Relaxed crystal structures

AgHg2NbF6 (P-31m), relaxed in vdW-DF3-opt2:
{"group": "P-31m", "cell": {"a": 5.029, "c": 7.4}, "sites": [["Ag", "1a", 0, 0, 0], ["Hg", "2c", "1/3", "2/3", 0], ["Nb", "1b", 0, 0, 0.5], ["F", "6k", 0.3063, 0, 0.346]]}

AgNb3S6 (P-62m), relaxed in vdW-DF3-opt2:
{"group": "P-62m", "cell": {"a": 5.77, "c": 7.006}, "sites": [["Ag", "1b", 0, 0, 0.5], ["Nb", "3f", 0.3362, 0, 0], ["S", "6i", 0.6674, 0, 0.2236]]}

Nb2CS2 (R-3m), relaxed in vdW-DF3-opt2:
{"group": "R-3m", "cell": {"a": 3.222, "c": 26.092}, "sites": [["C", "3a", 0, 0, 0], ["Nb", "6c", 0, 0, 0.3807], ["S", "6c", 0, 0, 0.1109]]}

Hg2AuNbF6 (P-31m), relaxed in vdW-DF3-opt2:
{"group": "P-31m", "cell": {"a": 4.943, "c": 7.474}, "sites": [["Au", "1a", 0, 0, 0], ["Hg", "2c", "1/3", "2/3", 0], ["Nb", "1b", 0, 0, 0.5], ["F", "6k", 0.3125, 0, 0.3482]]}

Hg3NbOF5 (Cm), relaxed in vdW-DF3-opt2:
{"group": "Cm", "cell": {"a": 6.819, "b": 9.205, "c": 6.168, "beta": 81.5}, "sites": [["Hg", "2a", 0, 0, 0], ["Hg", "4b", -0.0177, 0.2824, 0.0635], ["Nb", "2a", 0.5229, 0, 0.5217], ["O", "2a", 0.43, 0, 0.2498], ["F", "4b", 0.7131, 0.1495, 0.4284], ["F", "2a", 0.6507, 0, 0.8036], ["F", "4b", 0.3448, 0.1416, 0.6732]]}

Hg2AuNbF6 (Cm), no spin, relaxed in vdW-DF3-opt2:
{"group": "Cm", "cell": {"a": 5.74, "b": 9.016, "c": 7.282, "beta": 80}, "sites": [["Au", "2a", 0, 0, 0], ["Hg", "4b", -0.2206, 0.2665, 0.0348], ["Nb", "2a", 0.5338, 0, 0.5215], ["F", "2a", 0.3605, 0, 0.3168], ["F", "4b", 0.735, 0.1493, 0.3917], ["F", "2a", 0.7109, 0, 0.7226], ["F", "4b", 0.3309, 0.1477, 0.6516]]}

AgCd2NbF6 (P-31m), relaxed in vdW-DF3-opt2:
{"group": "P-31m", "cell": {"a": 4.969, "c": 7.395}, "sites": [["Ag", "1a", 0, 0, 0], ["Cd", "2c", "1/3", "2/3", 0], ["Nb", "1b", 0, 0, 0.5], ["F", "6k", 0.3107, 0, 0.3463]]}

AgCd2NbF6 (P-31m), relaxed in r2SCAN+rVV10:
{"group": "P-31m", "cell": {"a": 4.923, "c": 7.323}, "sites": [["Ag", "1a", 0, 0, 0], ["Cd", "2c", "1/3", "2/3", 0], ["Nb", "1b", 0, 0, 0.5], ["F", "6k", 0.3125, 0, 0.3456]]}

Nb2CSe2 (P-3m1), relaxed in vdW-DF3-opt2:
{"group": "P-3m1", "cell": {"a": 3.309, "c": 9.023}, "sites": [["C", "1a", 0, 0, 0], ["Nb", "2d", "1/3", "2/3", 0.1286], ["Se", "2d", "1/3", "2/3", 0.6706]]}

Hg2AuNbF6 (P312), relaxed in vdW-DF3-opt2:
{"group": "P312", "cell": {"a": 4.947, "c": 7.51}, "sites": [["Hg", "1a", 0, 0, 0], ["Au", "1c", "1/3", "2/3", 0], ["Hg", "1e", "2/3", "1/3", 0], ["Nb", "1b", 0, 0, 0.5], ["F", "6l", 0.3131, 0.0058, 0.3474]]}

Cd2AuNbF6 (P-31m), relaxed in vdW-DF3-opt2:
{"group": "P-31m", "cell": {"a": 4.919, "c": 7.442}, "sites": [["Au", "1a", 0, 0, 0], ["Cd", "2c", "1/3", "2/3", 0], ["Nb", "1b", 0, 0, 0.5], ["F", "6k", 0.3149, 0, 0.3481]]}

Hg2AuNbF6 (P-31m), relaxed in r2SCAN+rVV10:
{"group": "P-31m", "cell": {"a": 4.891, "c": 7.406}, "sites": [["Au", "1a", 0, 0, 0], ["Hg", "2c", "1/3", "2/3", 0], ["Nb", "1b", 0, 0, 0.5], ["F", "6k", 0.3147, 0, 0.3476]]}

Hg2NbF6 (C2/m), no spin, relaxed in vdW-DF3-opt2:
{"group": "C2/m", "cell": {"a": 5.33, "b": 10, "c": 5.771, "beta": 90.76}, "sites": [["Hg", "4g", 0, 0.2826, 0], ["Nb", "2c", 0, 0, 0.5], ["F", "4h", 0, 0.1912, 0.5], ["F", "4i", 0.1935, 0, 0.2219], ["F", "4i", 0.2972, 0, 0.6896]]}

AgCd2NbF6 (R-3), no spin, relaxed in vdW-DF3-opt2:
{"group": "R-3", "cell": {"a": 4.886, "c": 22.592}, "sites": [["Cd", "6c", 0, 0, 0.3106], ["Ag", "3a", 0, 0, 0], ["Nb", "3b", 0, 0, 0.5], ["F", "18f", 0.0151, 0.3229, 0.4496]]}

AgCd2NbF6 (R-3), relaxed in vdW-DF3-opt2:
{"group": "R-3", "cell": {"a": 4.889, "c": 22.614}, "sites": [["Cd", "6c", 0, 0, 0.3107], ["Ag", "3a", 0, 0, 0], ["Nb", "3b", 0, 0, 0.5], ["F", "18f", 0.0151, 0.3227, 0.4497]]}
